Computed properties of Cu2HgAl2S5 (Cc)

This crystal was derived from Cu2HgIn2S5 (Cm; itself a constructed crystal) by replacing In by Al, then rearranging the Cu and Al atoms into a pattern of space group Cc.

Method
PBEsol: plane-wave DFT (VASP), gave the structure
HSE06: hybrid DFT (Quantum ESPRESSO), at the PBEsol geometry
MACE-MPA-0: machine-learned potential, relaxed for itself

Computing times, on virtual CPUs of a shared Intel Xeon server
Method | k-points | One run
PBEsol (VASP) | 4×4×2 | not given
r2SCAN (VASP) | 4×4×2 | not given
revPBE0 (VASP) | 2×2×1 | not given
HSE06 (Quantum ESPRESSO) | 2×2×1 | 17 min on 16 CPUs
MACE-MPA-0 | n/a | under 1 s on 1 CPU
One run is the wall time to compute the 20-atom cell from scratch, at fixed geometry with those k-points, plus any analysis of its bands, orbitals and charges, which differs between methods.

Spin-orbit coupling is left out of the properties listed below, though the crystal holds Hg. The formation energy's elemental references include the S8 molecule.

Structure
The crystal is monoclinic, Cc (No. 9), with a = 6.532 Å, b = 19.161 Å, c = 6.606 Å, β = 110.0°. Its sites are S 4a (0.020, 0.5488, 0.138), 4a (0.032, 0.0516, 0.638), 4a (0.016, 0.3628, 0.139), 4a (0.026, 0.1402, 0.140), 4a (0.042, 0.7467, 0.089); Cu 4a (0.139, 0.1464, 0.501), 4a (0.128, 0.0445, 0.999); Al 4a (0.163, 0.6449, 0.008), 4a (0.175, 0.4528, 0.021); Hg 4a (0.123, 0.2477, 0.988).

Properties
Method | Band gap (eV) | Formation energy (eV/atom) | Volume per atom (Å³) | Bulk modulus (GPa)
PBEsol | 0.27 | −0.653 | 19.42 | n/a
HSE06 | 1.36 | n/a | n/a | n/a
MACE-MPA-0 | n/a | −0.633 | 20.70 | 54

The PBEsol gap is so narrow that the bands may be crossed or inverted. revPBE0 typically makes a semiconductor's gap 0.6 eV too wide. The hybrid revPBE0 in the program VASP disagrees on the band gap, giving 2.14 eV.

Stability
At 0 K, MACE-MPA-0 finds no imaginary vibration in a supercell of 80 atoms. In PBEsol another ordering, of space group P1, lies 28 meV/atom lower.